Relaxed structures: Fd-3m ZnGa2O4(100) on Fd-3m Ge(110)

2 cells of ZnGa2O4(100) on 3 of Ge(110), with [011] along [001]; the film is strained by +2.0% and −3.9% in the plane and +1.1% along its normal. The learned potential PET-MAD placed the film on the substrate, for up to three pairs of terminations. DFT then relaxed up to 6 Å on each side of the interface, with the rest of the substrate held and the rest of the film rigid, and the same atoms of each slab alone.

The interface (36 Ga, 66 Ge, 6 H, 72 O and 18 Zn atoms), relaxed in r2SCAN+rVV10:
198
Lattice="0 5.658 0 -12.0024 0 0 0 0 56" pbc="T T F"
H -11.991 1.942 7.03
H -7.991 1.942 7.03
H -3.99 1.942 7.03
H -10.001 5.136 7.026
H -6 5.136 7.026
H -1.999 5.136 7.026
Ge -11.999 2.852 8.272
Ge -7.998 2.852 8.272
Ge -3.997 2.852 8.272
Ge -9.998 4.229 8.271
Ge -5.997 4.229 8.271
Ge -1.997 4.229 8.271
Ge -9.998 0.001 10.243
Ge -5.998 0.001 10.243
Ge -1.997 0.001 10.243
Ge -11.998 1.418 10.243
Ge -7.998 1.418 10.243
Ge -3.997 1.418 10.243
Ge -12.001 2.829 12.245
Ge -8 2.829 12.245
Ge -3.999 2.829 12.245
Ge -9.999 4.246 12.245
Ge -5.999 4.246 12.245
Ge -1.998 4.246 12.245
Ge -10.002 0 14.246
Ge -6.001 0 14.246
Ge -2 0 14.246
Ge -8.002 1.415 14.246
Ge -4.001 1.415 14.246
Ge 0 1.415 14.246
Ge -8.002 2.829 16.246
Ge -4.001 2.829 16.246
Ge 0 2.829 16.246
Ge -10.002 4.244 16.246
Ge -6.001 4.244 16.246
Ge -2 4.244 16.246
Ge -10.002 0 18.247
Ge -6.001 0 18.247
Ge -2 0 18.247
Ge -8.002 1.415 18.247
Ge -4.001 1.415 18.247
Ge 0 1.415 18.247
Ge -8.002 2.829 20.247
Ge -4.001 2.829 20.247
Ge 0 2.829 20.247
Ge -10.002 4.244 20.247
Ge -6.001 4.244 20.247
Ge -2 4.244 20.247
Ge -10.002 0 22.247
Ge -6.001 0 22.247
Ge -2 0 22.247
Ge -8.002 1.415 22.247
Ge -4.001 1.415 22.247
Ge 0 1.415 22.247
Ge -3.976 2.836 24.235
Ge -8.032 2.856 24.205
Ge -6.002 4.209 24.198
Ge -0.012 2.816 24.264
Ge -10.025 4.255 24.273
Ge -1.993 4.288 24.313
Ge -6.059 5.643 26.138
Ge -4.065 1.396 26.206
Ge -7.996 1.46 26.177
Ge -11.965 1.413 26.29
Ge -9.942 5.647 26.312
Ge -2.025 5.646 26.413
Ge -4.361 2.898 28.127
Ge -7.879 2.643 28.311
Ge -11.873 2.923 28.251
Ge -6.211 4.474 28.261
Ge -2.126 4.01 28.37
Ge -9.72 4.256 28.391
O -4.939 1.747 29.444
O -11.709 1.583 29.532
Ga -6.652 0.9 29.609
O -9.129 5.269 29.767
O -2.159 5.009 29.866
Ga -1.434 1.216 30.213
Zn -10.16 1.656 30.695
Zn -3.612 1.82 30.822
O -6.892 0.426 31.473
Ga -8.515 4.672 31.54
O -6.983 3.51 31.636
O -9.98 3.321 31.794
O -0.899 3.391 31.825
Ga -2.406 4.592 31.762
O -3.99 0.25 31.94
O -0.863 0.32 31.857
O -3.986 3.392 31.909
Ga -5.525 4.673 31.913
O -10.012 0.273 32.014
Ga -11.504 4.616 32.017
Zn -6.916 1.94 32.811
Zn -0.889 1.889 33.045
O -8.546 4.646 33.729
O -5.329 4.669 33.839
O -2.576 4.655 33.803
Ga -9.875 0.389 33.948
Ga -3.928 0.413 33.91
Ga -9.856 3.228 33.903
Ga -3.935 3.255 33.921
O -11.254 4.615 33.91
O -8.51 1.821 34.007
O -5.304 1.841 34.011
O -2.572 1.833 34.037
O -11.234 1.827 34.059
Zn -6.978 4.657 34.913
Zn -0.954 4.655 34.918
O -9.912 0.528 35.915
O -3.911 0.528 35.915
O -9.902 3.129 35.915
O -3.901 3.129 35.915
Ga -11.408 1.83 36.017
Ga -8.408 1.829 36.017
Ga -5.407 1.83 36.017
Ga -2.407 1.829 36.017
O -6.91 0.529 36.12
O -0.909 0.529 36.12
O -6.903 3.13 36.122
O -0.902 3.13 36.122
Zn -9.908 4.658 37.123
Zn -3.906 4.658 37.123
O -11.541 1.832 38.009
O -8.276 1.826 38.008
O -5.54 1.832 38.009
O -2.275 1.826 38.008
Ga -6.908 0.414 38.122
Ga -0.907 0.414 38.122
Ga -6.907 3.243 38.123
Ga -0.906 3.243 38.123
O -11.541 4.661 38.235
O -8.277 4.654 38.237
O -5.54 4.661 38.235
O -2.276 4.654 38.237
Zn -9.909 1.829 39.122
Zn -3.908 1.829 39.122
O -6.902 0.3 40.124
O -0.9 0.3 40.124
O -6.912 3.357 40.124
O -0.91 3.357 40.124
Ga -11.409 4.658 40.226
Ga -8.408 4.659 40.226
Ga -5.407 4.658 40.226
Ga -2.406 4.659 40.226
O -9.904 0.3 40.331
O -3.902 0.3 40.331
O -9.91 3.358 40.329
O -3.909 3.358 40.329
Zn -6.907 1.829 41.332
Zn -0.906 1.829 41.332
O -11.277 4.655 42.217
O -8.541 4.661 42.218
O -5.275 4.655 42.217
O -2.539 4.661 42.218
Ga -9.908 0.414 42.333
Ga -3.906 0.414 42.333
Ga -9.909 3.243 42.331
Ga -3.908 3.243 42.331
O -11.277 1.825 42.446
O -8.541 1.832 42.444
O -5.276 1.825 42.446
O -2.539 1.832 42.444
Zn -6.907 4.573 43.308
Zn -0.906 4.573 43.308
O -9.923 0.538 44.346
O -3.922 0.538 44.346
O -9.913 3.127 44.335
O -3.912 3.127 44.335
O -6.886 0.517 44.422
O -0.885 0.517 44.422
Ga -11.414 1.858 44.427
Ga -8.398 1.855 44.434
Ga -5.413 1.858 44.427
Ga -2.396 1.855 44.434
O -6.897 3.096 44.566
O -0.896 3.096 44.566
Zn -10.033 4.638 45.54
Zn -4.032 4.638 45.54
Ga -6.894 0.255 46.29
Ga -0.893 0.255 46.29
O -8.233 1.715 46.408
O -2.232 1.715 46.408
O -11.548 1.725 46.525
O -5.547 1.725 46.525
O -8.328 4.655 46.59
O -2.327 4.655 46.59
O -11.64 4.589 46.655
O -5.639 4.589 46.655
Ga -6.898 3.148 46.819
Ga -0.897 3.148 46.819
Zn -9.889 1.298 47.448
Zn -3.888 1.298 47.448
Ga -8.55 4.584 48.541
Ga -2.549 4.584 48.541
O -7.461 3.227 48.635
O -1.46 3.227 48.635
O -9.526 0.282 48.959
O -3.525 0.282 48.959

The strained slab of Fd-3m ZnGa2O4(100) alone (36 Ga, 72 O and 18 Zn atoms), relaxed in r2SCAN+rVV10:
126
Lattice="0 5.658 0 -12.0024 0 0 0 0 33.6" pbc="T T F"
O -11.47 1.779 7.048
O -5.469 1.778 7.047
O -8.537 0.459 7.588
O -2.535 0.462 7.588
Ga -6.937 1.218 7.728
Ga -0.935 1.222 7.729
Zn -10.003 1.679 8.211
Zn -4.002 1.68 8.211
O -7.017 3.436 9.216
O -1.016 3.435 9.215
Ga -8.461 4.815 9.27
Ga -2.459 4.816 9.27
O -9.935 3.376 9.373
O -3.933 3.377 9.373
O -6.807 0.34 9.459
O -0.805 0.34 9.459
O -10.065 0.265 9.619
O -4.064 0.266 9.619
Ga -11.501 4.569 9.568
Ga -5.5 4.57 9.568
Zn -6.911 1.979 10.581
Zn -0.91 1.978 10.582
O -8.562 4.661 11.365
O -2.561 4.661 11.364
Ga -9.942 0.391 11.542
Ga -3.941 0.391 11.542
Ga -9.872 3.235 11.492
Ga -3.871 3.235 11.492
O -11.3 4.582 11.482
O -5.299 4.582 11.483
O -11.272 1.844 11.645
O -8.551 1.825 11.63
O -5.271 1.844 11.645
O -2.55 1.826 11.63
Zn -6.973 4.666 12.524
Zn -0.972 4.666 12.524
O -9.917 0.537 13.52
O -3.916 0.537 13.52
O -9.907 3.137 13.52
O -3.906 3.137 13.52
Ga -11.413 1.839 13.622
Ga -8.413 1.838 13.622
Ga -5.412 1.839 13.622
Ga -2.412 1.838 13.622
O -6.915 0.538 13.725
O -0.914 0.538 13.725
O -6.908 3.138 13.727
O -0.907 3.138 13.727
Zn -9.913 4.666 14.727
Zn -3.911 4.666 14.727
O -11.546 1.84 15.614
O -8.281 1.834 15.613
O -5.545 1.84 15.614
O -2.28 1.834 15.613
Ga -6.913 0.422 15.727
Ga -0.912 0.422 15.727
Ga -6.912 3.251 15.728
Ga -0.911 3.251 15.728
O -11.546 4.67 15.84
O -8.282 4.663 15.842
O -5.545 4.67 15.84
O -2.281 4.663 15.842
Zn -9.914 1.838 16.727
Zn -3.913 1.838 16.727
O -6.906 0.308 17.729
O -0.905 0.308 17.729
O -6.917 3.366 17.729
O -0.915 3.366 17.729
Ga -11.414 4.667 17.831
Ga -8.413 4.668 17.831
Ga -5.412 4.667 17.831
Ga -2.412 4.668 17.831
O -9.909 0.309 17.936
O -3.907 0.309 17.936
O -9.915 3.367 17.934
O -3.914 3.367 17.934
Zn -6.912 1.837 18.936
Zn -0.911 1.837 18.936
O -11.282 4.663 19.822
O -8.546 4.669 19.823
O -5.28 4.663 19.822
O -2.545 4.669 19.823
Ga -9.913 0.422 19.938
Ga -3.911 0.422 19.938
Ga -9.914 3.251 19.936
Ga -3.913 3.251 19.936
O -8.546 1.841 20.049
O -2.545 1.841 20.049
O -11.282 1.834 20.051
O -5.281 1.834 20.051
Zn -6.912 4.582 20.913
Zn -0.911 4.582 20.913
O -9.918 3.135 21.939
O -3.917 3.135 21.939
O -9.928 0.546 21.951
O -6.891 0.526 22.027
O -3.927 0.546 21.951
O -0.89 0.526 22.027
Ga -11.419 1.867 22.032
Ga -8.403 1.863 22.039
Ga -5.418 1.867 22.032
Ga -2.401 1.863 22.039
O -6.902 3.104 22.171
O -0.901 3.104 22.171
Zn -10.038 4.646 23.145
Zn -4.037 4.646 23.145
Ga -6.899 0.263 23.895
Ga -0.898 0.263 23.895
O -8.238 1.723 24.013
O -2.237 1.723 24.013
O -11.553 1.733 24.13
O -5.552 1.733 24.13
O -8.333 4.663 24.195
O -2.332 4.663 24.195
O -11.645 4.598 24.26
O -5.644 4.598 24.26
Ga -6.903 3.156 24.423
Ga -0.902 3.156 24.423
Zn -9.895 1.306 25.053
Zn -3.893 1.306 25.053
Ga -8.555 4.592 26.146
Ga -2.554 4.592 26.146
O -7.466 3.236 26.24
O -1.465 3.236 26.24
O -9.531 0.291 26.564
O -3.53 0.291 26.564

The interface (36 Ga, 66 Ge, 6 H, 72 O and 18 Zn atoms), relaxed in r2SCAN+rVV10:
198
Lattice="0 5.658 0 -12.0024 0 0 0 0 56" pbc="T T F"
H -11.991 1.942 7.103
H -7.991 1.942 7.103
H -3.99 1.942 7.103
H -10.001 5.136 7.1
H -6 5.136 7.1
H -1.999 5.136 7.1
Ge -11.999 2.852 8.345
Ge -7.998 2.852 8.345
Ge -3.997 2.852 8.345
Ge -9.998 4.229 8.345
Ge -5.997 4.229 8.345
Ge -1.997 4.229 8.345
Ge -9.998 0.001 10.317
Ge -5.998 0.001 10.317
Ge -1.997 0.001 10.317
Ge -11.998 1.418 10.316
Ge -7.998 1.418 10.316
Ge -3.997 1.418 10.316
Ge -12.001 2.829 12.319
Ge -8 2.829 12.319
Ge -3.999 2.829 12.319
Ge -9.999 4.246 12.319
Ge -5.999 4.246 12.319
Ge -1.998 4.246 12.319
Ge -10.002 0 14.32
Ge -6.001 0 14.32
Ge -2 0 14.32
Ge -8.002 1.415 14.32
Ge -4.001 1.415 14.32
Ge 0 1.415 14.32
Ge -8.002 2.829 16.32
Ge -4.001 2.829 16.32
Ge 0 2.829 16.32
Ge -10.002 4.244 16.32
Ge -6.001 4.244 16.32
Ge -2 4.244 16.32
Ge -10.002 0 18.32
Ge -6.001 0 18.32
Ge -2 0 18.32
Ge -8.002 1.415 18.32
Ge -4.001 1.415 18.32
Ge 0 1.415 18.32
Ge -8.002 2.829 20.321
Ge -4.001 2.829 20.321
Ge 0 2.829 20.321
Ge -10.002 4.244 20.321
Ge -6.001 4.244 20.321
Ge -2 4.244 20.321
Ge -10.002 0 22.321
Ge -6.001 0 22.321
Ge -2 0 22.321
Ge -8.002 1.415 22.321
Ge -4.001 1.415 22.321
Ge 0 1.415 22.321
Ge -8.002 2.834 24.341
Ge -3.991 2.847 24.299
Ge -0.01 2.847 24.299
Ge -10.002 4.253 24.331
Ge -6.001 4.253 24.331
Ge -2.001 4.263 24.353
Ge -10.022 0.004 26.346
Ge -5.981 0.004 26.346
Ge -8.002 1.411 26.349
Ge -3.973 1.42 26.271
Ge -0.028 1.42 26.271
Ge -2 5.628 26.413
Ge -3.865 2.918 28.205
Ge -0.135 2.918 28.206
Ge -10.074 4.265 28.391
Ge -5.928 4.265 28.391
Ge -8.001 2.723 28.461
Ge -2 4.452 28.634
O -3.726 1.643 29.584
O -0.273 1.643 29.584
O -9.309 1.78 29.631
O -6.692 1.781 29.631
Ga -10.725 0.589 29.724
Ga -5.276 0.589 29.724
Zn -1.999 1.479 30.538
Zn -8 1.486 30.985
O -10.965 0.052 31.642
O -5.035 0.052 31.642
O -11.016 3.172 31.83
O -4.983 3.172 31.83
O -1.999 0.008 31.911
O -1.998 3.067 31.895
Ga -3.512 4.353 31.874
Ga -0.485 4.354 31.875
O -7.999 3.109 32.037
Ga -9.565 4.33 31.983
Ga -6.434 4.33 31.983
O -8 5.568 32.002
Zn -11.016 1.581 32.915
Zn -4.984 1.581 32.915
O -3.351 4.4 33.843
O -0.646 4.4 33.844
Ga -1.999 0.155 33.946
Ga -1.998 2.965 33.941
O -9.375 4.393 33.921
O -6.624 4.394 33.921
Ga -8 0.135 34.001
Ga -7.999 2.97 34.007
O -6.629 1.549 34.071
O -9.371 1.55 34.071
O -3.368 1.56 34.069
O -0.629 1.558 34.069
Zn -11.035 4.384 34.976
Zn -4.964 4.385 34.976
O -8.004 0.255 35.964
O -2.003 0.255 35.964
O -7.994 2.855 35.964
O -1.993 2.855 35.964
Ga -9.501 1.557 36.067
Ga -6.5 1.556 36.067
Ga -3.499 1.557 36.067
Ga -0.499 1.556 36.067
O -11.003 0.256 36.17
O -5.002 0.256 36.17
O -10.996 2.856 36.171
O -4.995 2.856 36.171
Zn -8 4.384 37.172
Zn -1.998 4.384 37.172
O -9.633 1.559 38.058
O -6.368 1.553 38.058
O -3.632 1.559 38.058
O -0.367 1.553 38.058
Ga -11.002 0.14 38.171
Ga -5 0.14 38.171
Ga -11 2.969 38.173
Ga -4.999 2.969 38.173
O -9.633 4.388 38.284
O -6.369 4.381 38.286
O -3.632 4.388 38.284
O -0.368 4.381 38.286
Zn -8.001 1.556 39.172
Zn -2 1.556 39.172
O -10.995 0.026 40.173
O -4.994 0.026 40.173
O -11.005 3.084 40.173
O -5.004 3.084 40.173
Ga -9.501 4.385 40.276
Ga -6.5 4.386 40.276
Ga -3.499 4.385 40.276
Ga -0.499 4.386 40.276
O -7.996 0.027 40.38
O -1.994 0.027 40.38
O -8.003 3.085 40.379
O -2.001 3.085 40.379
Zn -11 1.555 41.381
Zn -4.999 1.555 41.381
O -9.369 4.382 42.267
O -6.633 4.388 42.267
O -3.367 4.382 42.267
O -0.632 4.388 42.267
Ga -8 0.14 42.382
Ga -1.999 0.14 42.382
Ga -8.001 2.969 42.38
Ga -2 2.969 42.38
O -9.37 1.552 42.495
O -6.633 1.559 42.493
O -3.368 1.552 42.495
O -0.632 1.559 42.493
Zn -10.999 4.401 43.34
Zn -4.997 4.401 43.34
O -7.998 0.249 44.395
O -1.997 0.249 44.395
O -8.006 2.858 44.39
O -2.005 2.858 44.39
Ga -9.488 1.536 44.492
Ga -3.487 1.536 44.492
Ga -6.5 1.57 44.471
Ga -0.499 1.57 44.471
O -10.974 2.857 44.52
O -4.973 2.857 44.52
O -11.009 0.263 44.552
O -5.008 0.263 44.552
Zn -8.084 4.377 45.617
Zn -2.082 4.377 45.617
O -6.303 1.605 46.443
O -0.301 1.605 46.443
Ga -11.049 0.135 46.525
Ga -5.048 0.135 46.525
O -9.662 1.556 46.545
O -3.66 1.556 46.545
Ga -10.95 3.026 46.454
Ga -4.949 3.026 46.454
O -9.747 4.444 46.693
O -3.746 4.444 46.693
O -6.369 4.344 46.751
O -0.368 4.344 46.751
Zn -7.929 1.597 47.759
Zn -1.928 1.597 47.759
Ga -7.364 4.466 48.552
Ga -1.363 4.466 48.552
O -6.899 0.426 48.853
O -0.897 0.426 48.853
O -8.254 3.055 48.862
O -2.253 3.055 48.862

The strained slab of Fd-3m ZnGa2O4(100) alone (36 Ga, 72 O and 18 Zn atoms), relaxed in r2SCAN+rVV10:
126
Lattice="0 5.658 0 -12.0024 0 0 0 0 33.6" pbc="T T F"
O -6.475 1.422 7.102
O -0.456 1.717 7.1
O -3.362 0.222 7.706
O -9.362 2.969 7.703
Ga -4.988 0.943 7.807
Ga -10.987 2.247 7.797
Zn -1.887 1.484 8.291
Zn -7.896 1.702 8.293
O -4.902 3.264 9.297
O -10.902 5.563 9.308
Ga -9.435 4.235 9.363
Ga -3.435 4.605 9.361
O -1.989 3.206 9.457
O -7.989 5.629 9.464
O -5.116 0.168 9.564
O -11.12 3.003 9.559
O -1.806 0.104 9.72
O -7.808 3.072 9.72
Ga -6.406 4.409 9.673
Ga -0.406 4.424 9.675
Zn -11.003 1.362 10.667
Zn -5.003 1.812 10.67
O -3.345 4.437 11.447
O -9.345 4.388 11.45
Ga -8.013 0.165 11.571
Ga -2.011 3.004 11.571
O -6.614 4.443 11.586
O -0.615 4.383 11.587
Ga -1.99 0.166 11.653
O -9.36 1.559 11.72
O -6.631 1.588 11.749
O -3.358 1.613 11.721
O -0.63 1.58 11.749
Ga -7.989 3.003 11.653
Zn -10.935 4.397 12.621
Zn -4.933 4.426 12.621
O -8.005 0.281 13.616
O -2.004 0.281 13.616
O -7.995 2.882 13.616
O -1.994 2.882 13.616
Ga -9.501 1.583 13.719
Ga -6.501 1.582 13.719
Ga -3.5 1.583 13.719
Ga -0.499 1.582 13.719
O -11.004 0.282 13.822
O -5.003 0.282 13.822
O -10.997 2.883 13.823
O -4.996 2.883 13.823
Zn -8 4.411 14.824
Zn -1.999 4.411 14.824
O -9.634 1.585 15.71
O -6.369 1.579 15.71
O -3.633 1.585 15.71
O -0.367 1.579 15.71
Ga -11.002 0.167 15.824
Ga -5.001 0.167 15.824
Ga -11.001 2.996 15.825
Ga -5 2.996 15.825
O -9.634 4.414 15.936
O -6.369 4.407 15.938
O -3.633 4.414 15.936
O -0.368 4.407 15.938
Zn -8.002 1.582 16.824
Zn -2 1.582 16.824
O -10.995 0.053 17.825
O -4.994 0.053 17.825
O -11.005 3.111 17.825
O -5.004 3.111 17.825
Ga -9.501 4.411 17.928
Ga -6.5 4.412 17.928
Ga -3.5 4.411 17.928
Ga -0.499 4.412 17.928
O -7.996 0.054 18.032
O -1.995 0.054 18.032
O -8.003 3.111 18.031
O -2.002 3.111 18.031
Zn -11.001 1.582 19.033
Zn -5 1.582 19.033
O -9.369 4.408 19.919
O -6.633 4.414 19.92
O -3.368 4.408 19.919
O -0.632 4.414 19.92
Ga -8 0.167 20.034
Ga -1.999 0.167 20.034
Ga -8.001 2.996 20.033
Ga -2 2.996 20.033
O -9.37 1.578 20.147
O -6.633 1.585 20.146
O -3.369 1.578 20.147
O -0.632 1.585 20.146
Zn -10.999 4.427 20.993
Zn -4.998 4.427 20.993
O -7.999 0.276 22.047
O -1.997 0.276 22.047
O -8.007 2.884 22.042
O -2.006 2.884 22.042
Ga -9.488 1.563 22.144
Ga -6.501 1.596 22.123
Ga -3.487 1.563 22.144
Ga -0.499 1.596 22.123
O -11.01 0.289 22.204
O -5.009 0.289 22.204
O -10.974 2.883 22.172
O -4.973 2.883 22.172
Zn -8.084 4.403 23.27
Zn -2.083 4.403 23.27
O -6.303 1.632 24.095
O -0.302 1.632 24.095
Ga -10.95 3.052 24.106
Ga -4.949 3.052 24.106
Ga -11.05 0.162 24.178
Ga -5.049 0.162 24.178
O -9.662 1.583 24.198
O -3.661 1.583 24.198
O -9.748 4.47 24.346
O -3.746 4.47 24.346
O -6.369 4.37 24.403
O -0.368 4.37 24.403
Zn -7.93 1.623 25.411
Zn -1.929 1.623 25.411
Ga -7.364 4.492 26.204
Ga -1.363 4.492 26.204
O -6.899 0.452 26.505
O -0.898 0.452 26.505
O -8.255 3.082 26.514
O -2.254 3.082 26.514
